Relaxed crystal structures

Lu2CuSi3 (Imm2), relaxed in r2SCAN:
{"group": "Imm2", "cell": {"a": 3.87, "b": 3.976, "c": 13.699}, "sites": [["Lu", "2a", 0, 0, 0], ["Lu", "2b", 0, 0.5, 0.2573], ["Cu", "2a", 0, 0, 0.5905], ["Si", "2a", 0, 0, 0.4282], ["Si", "2b", 0, 0.5, 0.6663], ["Si", "2b", 0, 0.5, 0.8335]]}

Y2CuSi3 (Imm2), relaxed in r2SCAN:
{"group": "Imm2", "cell": {"a": 4.009, "b": 8.124, "c": 6.886}, "sites": [["Y", "4d", 0, 0.2468, 0], ["Cu", "2a", 0, 0, 0.3292], ["Si", "2a", 0, 0, 0.6547], ["Si", "2b", 0, 0.5, 0.3352], ["Si", "2b", 0, 0.5, 0.6765]]}

Pd2CuH3 (Immm), relaxed in r2SCAN:
{"group": "Immm", "cell": {"a": 2.903, "b": 9.726, "c": 3.578}, "sites": [["Cu", "2a", 0, 0, 0], ["Pd", "4g", 0, 0.3479, 0], ["H", "2c", 0.5, 0.5, 0], ["H", "4h", 0, 0.2788, 0.5]]}

Pd2CuH3 (Imm2), relaxed in r2SCAN:
{"group": "Imm2", "cell": {"a": 2.924, "b": 9.157, "c": 3.953}, "sites": [["Cu", "2a", 0, 0, 0], ["Pd", "4d", 0, 0.3403, 0.0053], ["H", "2b", 0, 0.5, 0.7473], ["H", "4d", 0, 0.1674, 0.774]]}

Ti2CuH3 (I4/mmm), relaxed in r2SCAN:
{"group": "I4/mmm", "cell": {"a": 2.967, "c": 12.082}, "sites": [["Cu", "2a", 0, 0, 0], ["Ti", "4e", 0, 0, 0.3521], ["H", "4d", 0, 0.5, 0.25], ["H", "2b", 0, 0, 0.5]]}

Ti3CuC2 (P-3m1), relaxed in r2SCAN:
{"group": "P-3m1", "cell": {"a": 3.069, "c": 8.813}, "sites": [["Ti", "1a", 0, 0, 0], ["Ti", "2d", "1/3", "2/3", 0.2707], ["C", "2d", "1/3", "2/3", 0.853], ["Cu", "1b", 0, 0, 0.5]]}

Pd3CuH2 (P-4m2), relaxed in r2SCAN:
{"group": "P-4m2", "cell": {"a": 2.918, "c": 7.466}, "sites": [["Cu", "1a", 0, 0, 0], ["Pd", "2f", 0.5, 0.5, 0.2113], ["Pd", "1d", 0, 0, 0.5], ["H", "2g", 0, 0.5, 0.3543]]}

Pd3CuH2 (R-3m), relaxed in r2SCAN:
{"group": "R-3m", "cell": {"a": 2.829, "c": 26.683}, "sites": [["Pd", "3a", 0, 0, 0], ["Cu", "3b", 0, 0, 0.5], ["Pd", "6c", 0, 0, 0.2435], ["H", "6c", 0, 0, 0.3823]]}

Sc2CuBe3 (R-3m), relaxed in r2SCAN:
{"group": "R-3m", "cell": {"a": 4.827, "c": 11.846}, "sites": [["Cu", "3a", 0, 0, 0], ["Be", "9d", 0.5, 0, 0.5], ["Sc", "6c", 0, 0, 0.3762]]}

Nb2CuBe3 (R-3m), relaxed in r2SCAN:
{"group": "R-3m", "cell": {"a": 4.71, "c": 11.268}, "sites": [["Cu", "3a", 0, 0, 0], ["Be", "9d", 0.5, 0, 0.5], ["Nb", "6c", 0, 0, 0.3767]]}

Sc2CuAl3 (R-3m), relaxed in PBEsol:
{"group": "R-3m", "cell": {"a": 5.308, "c": 12.388}, "sites": [["Cu", "3a", 0, 0, 0], ["Al", "9d", 0.5, 0, 0.5], ["Sc", "6c", 0, 0, 0.3754]]}

Rh2CuH3 (P-3m1), relaxed in r2SCAN:
{"group": "P-3m1", "cell": {"a": 2.839, "c": 6.774}, "sites": [["Cu", "1a", 0, 0, 0], ["Rh", "2d", "1/3", "2/3", 0.3206], ["H", "1b", 0, 0, 0.5], ["H", "2d", "1/3", "2/3", 0.8024]]}

Rh3CuH2 (R-3m), relaxed in r2SCAN:
{"group": "R-3m", "cell": {"a": 2.747, "c": 26.776}, "sites": [["Rh", "3a", 0, 0, 0], ["Cu", "3b", 0, 0, 0.5], ["Rh", "6c", 0, 0, 0.2509], ["H", "6c", 0, 0, 0.1174]]}

Pd2CuH3 (R3m), relaxed in r2SCAN:
{"group": "R3m", "cell": {"a": 3.019, "c": 20.202}, "sites": [["Pd", "3a", 0, 0, 0], ["Cu", "3a", 0, 0, 0.2244], ["Pd", "3a", 0, 0, 0.786], ["H", "3a", 0, 0, 0.0902], ["H", "3a", 0, 0, 0.3118], ["H", "3a", 0, 0, 0.8766]]}

Mo2CuBe3 (R-3m), relaxed in r2SCAN:
{"group": "R-3m", "cell": {"a": 4.547, "c": 10.96}, "sites": [["Cu", "3a", 0, 0, 0], ["Be", "9d", 0.5, 0, 0.5], ["Mo", "6c", 0, 0, 0.378]]}

Mo2CuBe3 (P63/mmc), relaxed in r2SCAN:
{"group": "P6_3/mmc", "cell": {"a": 4.556, "c": 7.259}, "sites": [["Cu", "2a", 0, 0, 0], ["Be", "6h", 0.8273, 0.6546, 0.25], ["Mo", "4f", "1/3", "2/3", 0.0688]]}

Mo2CuBe3 (Cmcm), relaxed in r2SCAN:
{"group": "Cmcm", "cell": {"a": 4.557, "b": 7.752, "c": 7.412}, "sites": [["Be", "4a", 0, 0, 0], ["Cu", "4c", 0, 0.8356, 0.25], ["Be", "8g", 0.2566, 0.0875, 0.25], ["Mo", "8f", 0, 0.3387, 0.0629]]}
